Relaxed structures from a DFT study of interstitial H near the interface of h-BN on monolayer MoS2

They can include metastable forms and reference structures, such as a clean host or a free molecule. Learned potentials proposed many of the starting structures, and made any amorphous part.

A periodic cell (B126HMo26N126S52, net moment 1 μB), relaxed in r2SCAN+rVV10:
331
Lattice="11.4384 0 0 0 19.8119 0 0 0 16.3476" pbc="T T T"
S 1.486 0.709 1.526
S 9.842 1.473 1.528
S 6.764 2.235 1.529
S 3.688 2.996 1.53
S 0.606 3.759 1.53
S 8.962 4.522 1.531
S 5.886 5.282 1.532
S 2.809 6.044 1.532
S 11.165 6.806 1.533
S 8.084 7.565 1.533
S 5.007 8.325 1.533
S 1.927 9.088 1.534
S 10.285 9.847 1.533
S 7.205 10.606 1.533
S 4.124 11.369 1.532
S 1.045 12.131 1.532
S 9.405 12.891 1.531
S 6.325 13.655 1.529
S 3.244 14.419 1.528
S 0.166 15.182 1.527
S 8.526 15.945 1.526
S 5.446 16.71 1.526
S 2.363 17.471 1.524
S 10.726 18.233 1.524
S 7.645 18.999 1.526
S 4.567 19.76 1.526
Mo 11.165 0.2 3.076
Mo 8.085 0.963 3.079
Mo 5.006 1.725 3.08
Mo 1.927 2.486 3.08
Mo 10.284 3.25 3.082
Mo 7.205 4.012 3.084
Mo 4.128 4.773 3.084
Mo 1.048 5.535 3.085
Mo 9.404 6.297 3.086
Mo 6.326 7.058 3.087
Mo 3.248 7.819 3.087
Mo 0.168 8.581 3.087
Mo 8.525 9.341 3.087
Mo 5.446 10.102 3.086
Mo 2.366 10.865 3.085
Mo 10.725 11.626 3.084
Mo 7.645 12.387 3.083
Mo 4.565 13.15 3.081
Mo 1.486 13.913 3.079
Mo 9.845 14.675 3.079
Mo 6.766 15.438 3.078
Mo 3.685 16.201 3.076
Mo 0.606 16.962 3.077
Mo 8.966 17.725 3.075
Mo 5.886 18.488 3.077
Mo 2.805 19.25 3.075
S 1.485 0.704 4.63
S 9.844 1.468 4.631
S 6.764 2.231 4.634
S 3.687 2.991 4.635
S 0.606 3.754 4.636
S 8.963 4.518 4.637
S 5.886 5.279 4.639
S 2.809 6.042 4.639
S 11.165 6.805 4.639
S 8.084 7.565 4.64
S 5.007 8.326 4.64
S 1.927 9.089 4.639
S 10.285 9.85 4.639
S 7.205 10.61 4.639
S 4.124 11.374 4.637
S 1.045 12.137 4.635
S 9.406 12.897 4.635
S 6.325 13.66 4.633
S 3.243 14.424 4.631
S 0.166 15.185 4.63
S 8.527 15.948 4.629
S 5.444 16.711 4.629
S 2.365 17.471 4.627
S 10.725 18.233 4.627
S 7.646 18.995 4.629
S 4.565 19.756 4.629
B 4.989 0.086 7.944
N 8.802 0.086 7.949
N 6.351 0.557 7.942
B 6.623 1.973 7.948
N 6.351 7.161 7.937
B 6.624 8.577 7.946
B 0.904 11.878 7.948
B 0.086 14.236 7.943
N 1.449 14.708 7.944
B 1.722 16.122 7.927
B 10.706 16.595 7.927
N 0.631 17.067 7.912
N 9.617 17.538 7.941
B 3.356 18.01 7.94
B 0.904 18.484 7.918
N 2.266 18.954 7.932
B 9.891 18.955 7.934
B 7.44 19.425 7.945
N 11.253 19.427 7.939
B 2.538 0.559 7.96
B 0.087 1.031 7.982
N 3.899 1.03 7.963
N 1.449 1.502 8.005
B 9.075 1.502 7.971
N 10.437 1.973 8.013
B 4.171 2.446 7.978
N 7.986 2.444 7.971
B 1.721 2.917 8.036
N 5.533 2.916 7.962
N 3.082 3.388 8.026
B 10.709 3.388 8.04
B 8.259 3.86 7.984
B 5.806 4.332 7.961
N 9.62 4.33 8.031
B 3.354 4.803 8.013
N 7.169 4.802 7.963
N 4.716 5.274 7.976
N 2.265 5.746 8.04
B 9.892 5.745 8.018
B 7.441 6.218 7.954
N 11.253 6.217 8.044
B 4.989 6.689 7.954
N 8.803 6.688 7.978
B 2.537 7.16 7.996
B 0.087 7.631 8
N 3.899 7.633 7.965
N 1.448 8.104 7.991
B 9.075 8.104 7.964
N 10.436 8.575 7.974
B 4.172 9.048 7.958
N 7.985 9.049 7.955
B 1.721 9.519 7.96
N 5.534 9.521 7.962
N 3.083 9.992 7.964
B 10.708 9.991 7.957
N 0.632 10.463 7.951
B 8.257 10.464 7.978
B 5.807 10.935 7.999
N 9.619 10.936 7.972
B 3.357 11.406 7.979
N 7.168 11.408 8.018
N 4.718 11.879 8.021
N 2.267 12.35 7.969
B 9.89 12.35 7.977
B 7.44 12.822 8.038
N 11.252 12.822 7.955
B 4.99 13.293 8.039
N 8.801 13.294 8.022
B 2.54 13.764 7.972
N 3.9 14.236 8.021
B 9.072 14.708 7.998
B 6.622 15.179 8.043
N 10.434 15.18 7.956
B 4.173 15.65 8
N 7.984 15.652 8.025
N 5.533 16.123 8.029
N 3.083 16.594 7.955
B 8.255 17.066 7.975
B 5.805 17.537 7.982
N 7.167 18.009 7.974
N 4.716 18.481 7.957
N 0.632 3.859 8.072
B 0.904 5.274 8.055
N 6.351 13.765 8.069
B 0.633 17.069 11.127
N 4.99 0.088 11.247
B 8.8 0.091 11.235
N 2.539 0.559 11.235
B 6.352 0.562 11.248
N 0.087 1.03 11.234
B 3.902 1.033 11.243
B 1.45 1.505 11.236
N 9.074 1.503 11.248
B 10.435 1.977 11.243
B 2.266 12.349 11.246
B 11.253 12.819 11.239
B 8.802 13.293 11.245
N 2.538 13.768 11.236
B 6.352 13.766 11.25
N 0.088 14.239 11.221
B 3.902 14.237 11.237
B 1.45 14.704 11.205
N 9.076 14.711 11.236
N 6.625 15.183 11.249
B 10.435 15.177 11.205
N 4.173 15.655 11.235
B 7.985 15.654 11.235
N 1.721 16.127 11.189
B 5.537 16.126 11.239
B 3.089 16.598 11.204
N 10.711 16.598 11.189
N 8.259 17.07 11.233
N 5.808 17.542 11.245
B 9.616 17.544 11.203
N 3.357 18.013 11.219
B 7.169 18.015 11.239
N 0.905 18.483 11.189
B 4.721 18.487 11.234
B 2.272 18.96 11.204
N 9.892 18.957 11.219
N 7.441 19.429 11.246
B 11.251 19.433 11.204
N 6.623 1.975 11.255
N 4.173 2.446 11.254
B 7.984 2.449 11.252
N 1.721 2.917 11.252
B 5.534 2.919 11.255
B 3.083 3.391 11.253
N 10.708 3.389 11.254
B 0.631 3.862 11.253
N 8.257 3.861 11.258
N 5.806 4.333 11.259
B 9.618 4.334 11.255
N 3.355 4.804 11.258
B 7.167 4.806 11.257
N 0.904 5.276 11.258
B 4.716 5.277 11.257
B 2.265 5.748 11.257
N 9.891 5.748 11.259
N 7.44 6.22 11.26
B 11.253 6.22 11.257
N 4.989 6.691 11.26
B 8.801 6.691 11.258
N 2.538 7.163 11.259
B 6.35 7.163 11.259
N 0.087 7.635 11.259
B 3.899 7.634 11.259
B 1.448 8.105 11.258
N 9.074 8.106 11.26
N 6.623 8.578 11.261
B 10.436 8.577 11.258
N 4.172 9.05 11.261
B 7.984 9.049 11.259
N 1.721 9.521 11.26
B 5.534 9.521 11.259
B 3.082 9.992 11.258
N 10.708 9.993 11.259
B 0.631 10.462 11.255
N 8.257 10.465 11.26
N 5.806 10.937 11.261
B 9.619 10.934 11.255
N 3.355 11.409 11.258
B 7.168 11.407 11.257
N 0.904 11.88 11.251
B 4.717 11.879 11.255
N 9.892 12.352 11.251
N 7.441 12.824 11.256
N 4.989 13.296 11.253
H 0.632 17.081 13.234
N 0.63 17.074 14.274
N 0.634 3.869 14.44
N 6.351 13.768 14.443
N 8.803 0.09 14.549
B 2.544 0.584 14.548
N 3.901 1.04 14.55
B 0.089 1.057 14.524
N 1.45 1.514 14.505
B 9.075 1.513 14.534
N 10.437 1.984 14.497
N 7.988 2.45 14.54
B 4.175 2.459 14.535
B 1.724 2.934 14.475
N 3.085 3.398 14.487
B 10.711 3.403 14.471
B 8.261 3.869 14.529
N 9.621 4.339 14.483
B 3.357 4.814 14.501
B 0.906 5.286 14.459
N 4.719 5.282 14.541
N 2.267 5.754 14.476
B 9.894 5.755 14.498
N 11.255 6.226 14.472
N 8.806 6.696 14.54
B 2.54 7.168 14.521
B 0.089 7.64 14.517
N 1.45 8.111 14.528
N 10.439 8.584 14.544
B 8.259 10.468 14.542
B 5.809 10.937 14.52
N 9.621 10.943 14.546
B 3.361 11.406 14.541
N 7.17 11.412 14.501
N 4.72 11.882 14.498
B 9.889 12.353 14.536
B 7.438 12.822 14.476
B 4.994 13.29 14.474
N 8.8 13.298 14.493
B 2.551 13.755 14.541
B 0.085 14.233 14.547
N 3.903 14.238 14.49
N 1.453 14.71 14.548
B 9.058 14.704 14.509
B 6.62 15.178 14.464
N 10.429 15.184 14.533
B 4.185 15.645 14.504
N 7.98 15.655 14.483
B 1.771 16.084 14.508
N 5.534 16.126 14.477
N 3.087 16.596 14.528
B 10.643 16.579 14.508
B 8.238 17.067 14.528
B 5.802 17.541 14.521
N 9.611 17.543 14.544
B 3.361 18.019 14.543
N 7.161 18.014 14.533
N 4.712 18.486 14.541
B 0.916 18.556 14.52
B 9.883 18.967 14.549
N 11.253 19.44 14.547
B 4.989 0.096 14.562
N 6.35 0.562 14.566
B 6.625 1.982 14.562
N 5.536 2.924 14.551
B 5.809 4.341 14.554
N 7.172 4.809 14.554
B 7.444 6.225 14.564
B 4.992 6.697 14.564
N 6.354 7.167 14.583
N 3.902 7.639 14.554
B 9.077 8.111 14.555
B 6.627 8.582 14.575
B 4.176 9.052 14.562
N 7.988 9.055 14.565
B 1.724 9.524 14.559
N 5.537 9.525 14.559
N 3.086 9.996 14.557
B 10.71 9.997 14.561
N 0.634 10.471 14.568
B 0.908 11.88 14.568
N 2.27 12.353 14.552
N 11.254 12.831 14.553
N 2.266 18.967 14.556
B 7.436 19.432 14.558

A periodic cell (B126HMo26N126S52, net moment 1 μB), relaxed in r2SCAN+rVV10:
331
Lattice="11.4384 0 0 0 19.8119 0 0 0 16.3476" pbc="T T T"
S 4.605 0.003 1.536
S 1.525 0.763 1.536
S 9.883 1.527 1.534
S 6.804 2.29 1.531
S 3.727 3.051 1.529
S 0.646 3.814 1.529
S 9.003 4.578 1.527
S 5.926 5.34 1.526
S 2.849 6.103 1.526
S 11.205 6.866 1.526
S 8.125 7.626 1.525
S 5.046 8.387 1.526
S 1.967 9.151 1.528
S 10.326 9.912 1.529
S 7.245 10.672 1.529
S 4.163 11.436 1.531
S 1.085 12.199 1.535
S 9.447 12.96 1.536
S 6.365 13.722 1.536
S 3.282 14.485 1.538
S 0.206 15.247 1.543
S 8.568 16.009 1.542
S 5.485 16.771 1.539
S 2.403 17.531 1.541
S 10.765 18.292 1.543
S 7.686 19.055 1.539
Mo 11.204 0.26 3.091
Mo 8.124 1.024 3.087
Mo 5.046 1.784 3.084
Mo 1.967 2.546 3.084
Mo 10.324 3.31 3.083
Mo 7.245 4.072 3.08
Mo 4.168 4.833 3.079
Mo 1.088 5.595 3.079
Mo 9.445 6.357 3.079
Mo 6.366 7.118 3.078
Mo 3.288 7.88 3.079
Mo 0.207 8.641 3.08
Mo 8.565 9.401 3.08
Mo 5.485 10.163 3.081
Mo 2.406 10.926 3.083
Mo 10.765 11.687 3.086
Mo 7.686 12.448 3.086
Mo 4.604 13.212 3.087
Mo 1.525 13.975 3.091
Mo 9.886 14.736 3.093
Mo 6.806 15.5 3.091
Mo 3.725 16.262 3.092
Mo 0.646 17.024 3.095
Mo 9.006 17.787 3.094
Mo 5.926 18.549 3.09
Mo 2.846 19.309 3.09
S 4.606 0.009 4.64
S 1.527 0.769 4.641
S 9.882 1.534 4.639
S 6.803 2.296 4.636
S 3.728 3.056 4.635
S 0.646 3.819 4.634
S 9.002 4.582 4.633
S 5.925 5.342 4.632
S 2.849 6.103 4.632
S 11.205 6.865 4.632
S 8.124 7.624 4.632
S 5.046 8.384 4.632
S 1.967 9.147 4.633
S 10.325 9.906 4.634
S 7.245 10.666 4.635
S 4.164 11.43 4.636
S 1.085 12.192 4.639
S 9.446 12.953 4.641
S 6.365 13.717 4.64
S 3.284 14.482 4.643
S 0.206 15.244 4.646
S 8.566 16.008 4.645
S 5.486 16.772 4.643
S 2.406 17.533 4.645
S 10.765 18.295 4.646
S 7.684 19.06 4.642
B 4.98 0.072 7.949
N 6.343 0.542 7.946
B 6.616 1.96 7.948
B 7.433 6.203 7.942
B 4.981 6.675 7.939
N 6.344 7.147 7.926
B 6.616 8.562 7.938
B 4.165 9.033 7.95
N 7.978 9.035 7.949
B 1.714 9.504 7.949
B 10.7 9.976 7.948
N 0.624 10.449 7.945
N 8.795 0.071 7.975
B 2.53 0.546 7.982
B 0.08 1.018 8.012
N 3.891 1.015 7.972
N 1.441 1.488 8.03
B 9.068 1.489 7.987
N 10.429 1.959 8.034
B 4.164 2.432 7.978
N 7.979 2.429 7.975
B 1.713 2.904 8.043
N 5.526 2.902 7.957
N 3.074 3.374 8.024
B 10.702 3.375 8.046
B 8.251 3.846 7.981
B 5.798 4.317 7.95
N 9.612 4.316 8.029
B 3.347 4.789 8.001
N 7.161 4.788 7.953
B 0.896 5.261 8.044
N 4.708 5.26 7.961
N 2.257 5.732 8.024
B 9.885 5.732 8.007
N 11.245 6.203 8.03
N 8.795 6.674 7.966
B 2.53 7.146 7.979
B 0.079 7.617 7.983
N 3.892 7.619 7.95
N 1.441 8.09 7.974
B 9.067 8.09 7.952
N 10.429 8.562 7.961
N 5.527 9.507 7.96
N 3.076 9.977 7.96
B 8.249 10.449 7.974
B 5.799 10.92 8
N 9.611 10.922 7.971
B 3.349 11.391 7.983
N 7.16 11.393 8.021
B 0.897 11.862 7.954
N 4.71 11.864 8.028
N 2.259 12.335 7.981
B 9.882 12.335 7.985
B 7.431 12.806 8.044
N 11.245 12.808 7.973
B 4.982 13.277 8.047
N 8.793 13.28 8.037
B 2.532 13.748 7.992
B 0.08 14.22 7.976
N 3.892 14.221 8.038
N 1.441 14.693 7.981
B 9.063 14.692 8.024
N 10.427 15.166 8.008
B 4.165 15.635 8.015
N 7.975 15.637 8.049
B 1.715 16.107 7.968
N 5.525 16.108 8.038
N 3.075 16.579 7.985
B 10.7 16.581 7.974
N 0.623 17.052 7.972
B 8.246 17.051 8.001
B 5.797 17.523 7.988
N 9.61 17.524 7.997
B 3.347 17.996 7.963
N 7.159 17.994 7.988
B 0.897 18.471 7.965
N 4.708 18.466 7.966
N 2.258 18.94 7.968
B 9.883 18.942 7.975
B 7.432 19.412 7.956
N 11.246 19.412 7.989
N 0.624 3.845 8.074
N 6.343 13.75 8.078
B 6.613 15.164 8.053
N 4.977 0.073 11.242
B 8.779 0.086 11.235
N 2.527 0.543 11.242
B 6.335 0.55 11.241
B 3.89 1.02 11.244
B 1.438 1.489 11.248
N 9.059 1.488 11.241
N 6.609 1.959 11.246
B 10.421 1.962 11.248
N 4.159 2.43 11.249
B 7.968 2.435 11.245
B 5.519 2.905 11.249
N 8.242 3.845 11.249
N 9.06 8.087 11.25
B 10.421 8.555 11.249
B 7.97 9.027 11.249
N 1.707 9.502 11.249
N 10.695 9.972 11.246
B 0.618 10.438 11.245
N 8.243 10.444 11.246
B 9.604 10.908 11.243
B 7.152 11.383 11.246
N 0.892 11.858 11.241
B 2.254 12.328 11.248
N 9.878 12.329 11.237
N 7.426 12.802 11.242
B 11.24 12.785 11.234
B 8.784 13.258 11.234
B 6.338 13.745 11.247
N 0.075 14.215 11.248
B 3.892 14.22 11.249
N 9.062 14.687 11.247
N 6.616 15.166 11.25
N 4.165 15.637 11.242
N 1.715 16.11 11.249
B 5.525 16.111 11.242
B 3.089 16.584 11.235
N 8.243 17.055 11.247
N 5.794 17.526 11.237
N 3.346 17.997 11.236
B 7.144 18.007 11.233
N 0.897 18.468 11.249
B 4.708 18.474 11.238
B 2.269 18.949 11.235
N 9.876 18.942 11.248
N 7.426 19.414 11.236
N 0.073 1.01 11.252
N 1.707 2.899 11.252
B 3.069 3.374 11.251
N 10.694 3.37 11.252
B 0.618 3.844 11.252
N 5.792 4.316 11.25
B 9.604 4.316 11.251
N 3.341 4.786 11.252
B 7.152 4.789 11.25
N 0.889 5.257 11.253
B 4.702 5.259 11.251
B 2.251 5.729 11.252
N 9.877 5.729 11.251
N 7.425 6.202 11.251
B 11.239 6.2 11.252
N 4.974 6.673 11.251
B 8.787 6.672 11.251
N 2.524 7.144 11.252
B 6.335 7.144 11.251
N 0.073 7.615 11.251
B 3.885 7.615 11.251
B 1.434 8.085 11.251
N 6.608 8.559 11.25
N 4.157 9.031 11.251
B 5.519 9.5 11.251
B 3.069 9.972 11.25
N 5.791 10.918 11.25
N 3.341 11.391 11.251
B 4.704 11.859 11.251
N 4.977 13.278 11.251
N 2.525 13.751 11.252
B 1.444 14.685 11.252
B 10.412 15.098 11.29
B 7.967 15.633 11.251
B 0.683 17.073 11.293
B 9.559 17.567 11.291
B 11.243 19.421 11.253
N 10.697 16.579 11.542
H 10.693 16.576 12.583
N 0.619 3.844 14.432
N 6.338 13.749 14.433
B 2.525 0.545 14.536
B 0.075 1.018 14.516
N 3.886 1.014 14.533
N 1.436 1.486 14.487
B 9.063 1.488 14.529
N 10.424 1.957 14.481
B 4.159 2.431 14.524
N 7.974 2.428 14.527
B 1.708 2.903 14.464
N 5.521 2.9 14.542
N 3.07 3.372 14.479
B 10.697 3.374 14.46
B 8.246 3.845 14.519
B 5.794 4.316 14.549
N 9.607 4.315 14.473
B 3.342 4.788 14.5
N 7.156 4.786 14.545
B 0.891 5.259 14.459
N 4.704 5.259 14.539
N 2.253 5.73 14.478
B 9.88 5.73 14.493
N 11.241 6.202 14.472
N 8.791 6.673 14.533
B 2.525 7.145 14.523
B 0.075 7.616 14.518
N 3.887 7.617 14.55
N 1.436 8.088 14.527
B 9.062 8.088 14.547
N 10.424 8.56 14.539
B 4.16 9.032 14.549
N 7.973 9.034 14.549
N 5.522 9.505 14.538
N 3.071 9.976 14.541
B 8.244 10.448 14.526
B 5.794 10.919 14.499
N 9.606 10.921 14.534
B 3.345 11.389 14.521
N 7.156 11.392 14.48
N 4.705 11.863 14.474
N 2.254 12.334 14.533
B 9.877 12.333 14.538
B 7.426 12.805 14.468
B 4.977 13.275 14.46
N 8.788 13.279 14.494
B 2.528 13.745 14.536
N 3.887 14.22 14.479
B 9.055 14.689 14.542
B 6.606 15.162 14.471
B 4.159 15.633 14.505
N 7.97 15.636 14.505
N 5.52 16.107 14.477
B 5.791 17.521 14.529
N 7.154 17.993 14.544
N 4.703 18.465 14.544
B 4.975 0.071 14.557
N 8.79 0.07 14.559
N 6.338 0.541 14.56
B 6.611 1.958 14.554
B 7.429 6.202 14.556
B 4.976 6.674 14.56
N 6.339 7.146 14.573
B 6.611 8.561 14.56
B 1.709 9.502 14.552
B 10.696 9.975 14.554
N 0.619 10.448 14.558
B 0.893 11.86 14.562
N 11.24 12.807 14.561
B 0.077 14.216 14.595
N 1.436 14.692 14.579
N 10.421 15.166 14.598
B 1.713 16.104 14.605
N 3.069 16.578 14.553
B 8.237 17.049 14.566
N 0.617 17.051 14.638
N 9.605 17.522 14.61
B 3.343 17.995 14.565
B 0.893 18.473 14.608
N 2.252 18.939 14.569
B 9.878 18.945 14.596
B 7.426 19.411 14.568
N 11.241 19.411 14.572
B 10.694 16.579 14.682

A periodic cell (B126HMo26N126S52, charge -1), relaxed in r2SCAN+rVV10:
331
Lattice="11.4384 0 0 0 19.8119 0 0 0 16.3476" pbc="T T T"
S 0.88 0.61 1.516
S 9.239 1.365 1.526
S 6.165 2.122 1.529
S 3.084 2.888 1.534
S 0.004 3.648 1.539
S 8.363 4.402 1.532
S 5.279 5.164 1.533
S 2.202 5.927 1.542
S 10.567 6.686 1.536
S 7.484 7.448 1.527
S 4.399 8.211 1.532
S 1.325 8.97 1.534
S 9.687 9.733 1.53
S 6.603 10.498 1.531
S 3.523 11.254 1.53
S 0.443 12.011 1.527
S 8.801 12.778 1.533
S 5.727 13.539 1.532
S 2.645 14.292 1.515
S 10.994 15.057 1.515
S 7.921 15.827 1.528
S 4.856 16.59 1.516
S 1.764 17.357 1.482
S 10.112 18.125 1.512
S 7.046 18.885 1.523
S 3.974 19.652 1.514
Mo 3.084 16.085 3.047
Mo 0.004 16.848 3.046
Mo 2.205 19.137 3.047
Mo 10.562 0.087 3.065
Mo 7.484 0.849 3.075
Mo 4.405 1.611 3.075
Mo 1.325 2.374 3.08
Mo 9.682 3.135 3.083
Mo 6.604 3.896 3.081
Mo 3.525 4.659 3.089
Mo 0.445 5.421 3.092
Mo 8.803 6.181 3.081
Mo 5.725 6.943 3.079
Mo 2.645 7.706 3.087
Mo 11.004 8.466 3.084
Mo 7.925 9.227 3.078
Mo 4.844 9.989 3.08
Mo 1.765 10.75 3.081
Mo 10.125 11.511 3.08
Mo 7.044 12.273 3.084
Mo 3.964 13.035 3.075
Mo 0.884 13.797 3.066
Mo 9.244 14.56 3.075
Mo 6.164 15.322 3.076
Mo 8.363 17.611 3.069
Mo 5.285 18.373 3.064
S 0.887 0.581 4.612
S 9.244 1.349 4.624
S 6.163 2.114 4.627
S 3.086 2.873 4.633
S 0.002 3.636 4.637
S 8.361 4.403 4.632
S 5.288 5.167 4.633
S 2.206 5.929 4.642
S 10.558 6.691 4.637
S 7.483 7.451 4.628
S 4.408 8.213 4.632
S 1.324 8.977 4.635
S 9.682 9.735 4.631
S 6.604 10.493 4.631
S 3.523 11.261 4.629
S 0.446 12.025 4.625
S 8.806 12.783 4.631
S 5.719 13.546 4.63
S 2.641 14.316 4.611
S 11.01 15.078 4.611
S 7.924 15.835 4.624
S 4.832 16.596 4.611
S 1.763 17.356 4.589
S 10.131 18.115 4.608
S 7.041 18.879 4.619
S 3.957 19.636 4.61
B 2.26 0.444 7.949
N 6.073 0.442 7.939
B 8.797 1.386 7.944
B 6.345 1.858 7.94
N 7.708 2.329 7.945
N 6.89 4.687 7.949
B 7.162 6.103 7.931
N 8.525 6.573 7.941
N 6.072 7.046 7.931
B 8.797 7.989 7.933
B 6.346 8.461 7.926
B 3.894 8.932 7.949
N 7.708 8.934 7.93
N 5.256 9.405 7.944
N 2.805 9.876 7.948
B 10.43 9.876 7.947
N 0.354 10.348 7.945
B 3.078 11.291 7.946
B 0.626 11.763 7.939
N 1.988 12.235 7.942
B 2.261 13.649 7.941
N 1.17 14.593 7.936
B 1.443 16.007 7.913
N 2.805 16.479 7.926
N 0.352 16.952 7.916
B 3.078 17.895 7.915
B 0.625 18.368 7.909
N 4.439 18.366 7.941
N 1.988 18.84 7.916
B 9.613 18.838 7.937
B 7.162 19.31 7.942
N 10.975 19.311 7.933
B 4.711 19.783 7.936
N 8.524 19.782 7.942
N 3.622 0.915 7.964
B 11.248 0.915 7.962
N 1.171 1.387 7.995
N 10.159 1.857 7.983
B 3.894 2.331 7.99
B 1.444 2.802 8.036
N 5.255 2.801 7.975
B 10.432 3.273 8.008
B 7.98 3.745 7.952
B 5.527 4.217 7.969
N 9.342 4.215 7.991
B 3.077 4.688 8.041
N 4.438 5.159 8.007
B 9.615 5.63 7.981
N 10.976 6.101 8.025
B 4.71 6.574 7.968
B 2.26 7.045 8.011
N 3.621 7.517 7.983
B 11.248 7.517 7.985
N 1.171 7.988 7.994
N 10.159 8.46 7.954
B 1.443 9.403 7.951
B 7.98 10.349 7.962
B 5.529 10.82 7.971
N 9.341 10.821 7.973
N 6.891 11.293 8.003
N 4.44 11.763 7.983
B 9.613 12.235 7.992
B 7.163 12.706 8.036
N 10.974 12.707 7.972
B 4.713 13.177 8.002
N 8.524 13.179 8.048
N 3.623 14.121 7.979
B 11.246 14.121 7.958
B 8.795 14.593 8.031
B 6.346 15.064 8.04
N 10.157 15.065 7.994
B 3.896 15.535 7.964
N 5.256 16.007 8.01
B 10.428 16.479 7.951
B 7.978 16.95 7.997
B 5.528 17.422 7.97
N 9.34 17.423 7.97
N 6.889 17.894 7.984
N 2.805 3.273 8.05
N 0.354 3.744 8.063
B 0.626 5.159 8.053
N 1.988 5.631 8.066
N 6.073 13.65 8.057
N 7.706 15.537 8.054
N 2.262 0.442 11.207
B 6.076 0.443 11.245
B 3.626 0.916 11.227
N 11.249 0.913 11.238
B 1.171 1.389 11.232
B 7.708 2.33 11.25
N 7.98 3.743 11.246
N 5.53 4.214 11.247
B 9.342 4.216 11.249
B 6.891 4.687 11.233
B 4.44 5.159 11.248
N 9.614 5.63 11.243
N 7.163 6.101 11.217
N 4.712 6.573 11.235
B 8.525 6.573 11.221
B 6.074 7.045 11.216
B 3.623 7.516 11.243
N 8.798 7.988 11.217
N 6.346 8.46 11.212
B 10.159 8.459 11.233
N 3.895 8.931 11.238
B 7.708 8.931 11.216
B 5.257 9.402 11.227
B 2.806 9.873 11.245
N 10.432 9.875 11.241
B 0.355 10.344 11.247
N 7.981 10.347 11.233
N 5.529 10.818 11.242
B 9.342 10.816 11.241
N 3.078 11.29 11.25
B 6.891 11.288 11.245
B 4.44 11.759 11.248
B 1.989 12.23 11.243
B 10.976 12.702 11.247
N 2.261 13.649 11.235
B 3.625 14.116 11.229
N 11.249 14.12 11.238
B 1.171 14.586 11.216
B 10.158 15.061 11.231
N 3.897 15.535 11.212
N 1.445 16.009 11.197
B 5.261 16.007 11.235
B 2.813 16.474 11.169
N 10.431 16.479 11.207
B 0.349 16.949 11.166
N 5.53 17.423 11.243
B 9.341 17.424 11.226
N 3.077 17.894 11.198
B 6.893 17.896 11.249
N 0.629 18.365 11.193
B 4.446 18.369 11.218
B 1.991 18.846 11.167
N 9.616 18.838 11.233
B 10.973 19.314 11.214
N 4.713 19.781 11.235
B 8.525 19.784 11.245
N 8.798 1.385 11.255
N 6.347 1.856 11.254
B 10.158 1.859 11.25
N 3.896 2.328 11.256
N 1.444 2.799 11.268
B 5.258 2.801 11.25
B 2.806 3.273 11.262
N 10.431 3.271 11.266
B 0.354 3.745 11.268
N 3.078 4.686 11.271
N 0.627 5.158 11.277
B 1.989 5.63 11.269
B 10.976 6.102 11.255
N 2.261 7.045 11.263
N 11.249 7.516 11.251
B 1.172 7.987 11.254
N 1.444 9.403 11.252
N 0.627 11.762 11.251
N 9.615 12.233 11.258
N 7.164 12.705 11.269
N 4.713 13.177 11.257
B 8.525 13.175 11.262
B 6.075 13.647 11.262
N 8.798 14.592 11.265
N 6.347 15.064 11.268
B 7.709 15.535 11.26
N 7.981 16.951 11.257
N 7.164 19.31 11.254
H 1.725 17.415 13.148
N 1.72 17.419 14.187
N 7.441 7.514 14.43
B 9.346 4.216 14.55
B 6.897 4.688 14.516
B 4.447 5.16 14.541
N 8.258 5.157 14.493
N 5.808 5.628 14.485
N 3.357 6.1 14.545
B 10.98 6.103 14.549
B 8.531 6.573 14.472
B 6.081 7.043 14.462
N 9.891 7.044 14.492
B 3.63 7.515 14.532
N 4.991 7.985 14.474
B 10.163 8.458 14.513
B 7.713 8.927 14.461
B 5.263 9.397 14.499
N 9.074 9.401 14.483
N 6.623 9.87 14.473
N 4.174 10.341 14.543
B 9.346 10.812 14.538
B 6.896 11.281 14.534
N 8.256 11.756 14.545
B 1.174 14.58 14.532
N 2.54 15.059 14.517
N 0.082 15.531 14.507
B 2.856 16.434 14.464
B 0.297 16.926 14.451
N 4.171 16.945 14.517
N 10.702 17.888 14.498
B 4.448 18.366 14.535
B 2.002 18.898 14.453
N 3.352 19.311 14.509
B 10.972 19.312 14.518
N 0.902 19.782 14.499
B 6.077 0.442 14.595
N 9.892 0.434 14.558
B 3.63 0.926 14.569
N 7.438 0.908 14.6
B 1.175 1.399 14.565
N 4.988 1.384 14.586
N 2.537 1.856 14.569
B 10.162 1.858 14.58
N 0.085 2.327 14.578
B 7.712 2.328 14.586
B 5.263 2.804 14.581
N 9.074 2.797 14.573
B 2.812 3.278 14.591
N 6.625 3.27 14.559
B 0.358 3.748 14.591
N 4.173 3.743 14.569
N 1.721 4.215 14.592
N 10.708 4.687 14.56
B 1.995 5.632 14.582
N 0.904 6.573 14.567
B 1.177 7.987 14.569
N 2.54 8.458 14.558
N 0.086 8.931 14.553
B 2.812 9.87 14.572
B 0.359 10.343 14.579
N 1.722 10.817 14.592
N 10.708 11.288 14.568
B 4.447 11.752 14.573
B 1.995 12.227 14.591
N 5.806 12.227 14.564
N 3.356 12.7 14.585
B 10.978 12.698 14.582
N 0.904 13.178 14.569
B 8.526 13.167 14.588
B 6.08 13.637 14.596
N 9.889 13.644 14.579
B 3.636 14.104 14.577
N 7.439 14.114 14.598
N 4.989 14.587 14.582
B 10.15 15.051 14.568
B 7.708 15.526 14.603
B 5.27 15.994 14.581
N 9.072 16.002 14.571
N 6.621 16.474 14.592
B 9.33 17.415 14.565
B 6.891 17.889 14.594
N 8.252 18.361 14.582
N 5.799 18.833 14.573
B 8.525 19.778 14.588
